Relaxed crystal structures

Cu2InGaSe4 (I-4), relaxed in HSE06:
{"group": "I-4", "cell": {"a": 5.738, "c": 11.423}, "sites": [["Cu", "2a", 0, 0, 0], ["Cu", "2c", 0, 0.5, 0.25], ["In", "2b", 0, 0, 0.5], ["Ga", "2d", 0, 0.5, 0.75], ["Se", "8g", 0.2395, 0.2359, 0.1307]]}

Mg2Si2As3P (C2), relaxed in HSE06:
{"group": "C2", "cell": {"a": 12.017, "b": 5.887, "c": 5.848, "beta": 118.53}, "sites": [["Mg", "4c", 0.121, 0, 0.8641], ["Si", "4c", 0.123, 0.4874, 0.3785], ["As", "2a", 0, 0.7024, 0], ["As", "4c", 0.2501, 0.7404, 0.7144], ["P", "2b", 0, 0.2855, 0.5]]}

Pb2SbCl (R-3m), relaxed in HSE06:
{"group": "R-3m", "cell": {"a": 4.541, "c": 21.643}, "sites": [["Pb", "6c", 0, 0, 0.2553], ["Sb", "3a", 0, 0, 0], ["Cl", "3b", 0, 0, 0.5]]}

Sr2SbCl (R-3m), relaxed in HSE06:
{"group": "R-3m", "cell": {"a": 4.767, "c": 21.513}, "sites": [["Sr", "6c", 0, 0, 0.2551], ["Sb", "3a", 0, 0, 0], ["Cl", "3b", 0, 0, 0.5]]}

CdIn4Sb4Se (R3m), relaxed in HSE06:
{"group": "R3m", "cell": {"a": 4.591, "c": 55.865}, "sites": [["Cd", "3a", 0, 0, 0], ["In", "3a", 0, 0, 0.1985], ["In", "3a", 0, 0, 0.3961], ["In", "3a", 0, 0, 0.5997], ["In", "3a", 0, 0, 0.7971], ["Sb", "3a", 0, 0, 0.1475], ["Sb", "3a", 0, 0, 0.5488], ["Sb", "3a", 0, 0, 0.7462], ["Sb", "3a", 0, 0, 0.9501], ["Se", "3a", 0, 0, 0.3489]]}

LiBS2 (I-42d), relaxed in HSE06:
{"group": "I-42d", "cell": {"a": 5.337, "c": 8.211}, "sites": [["Li", "4a", 0, 0, 0], ["B", "4b", 0, 0, 0.5], ["S", "8d", 0.3223, 0.25, 0.125]]}

LiAlS2 (I-42d), relaxed in HSE06:
{"group": "I-42d", "cell": {"a": 5.57, "c": 10.225}, "sites": [["Li", "4a", 0, 0, 0], ["Al", "4b", 0, 0, 0.5], ["S", "8d", 0.2781, 0.25, 0.125]]}
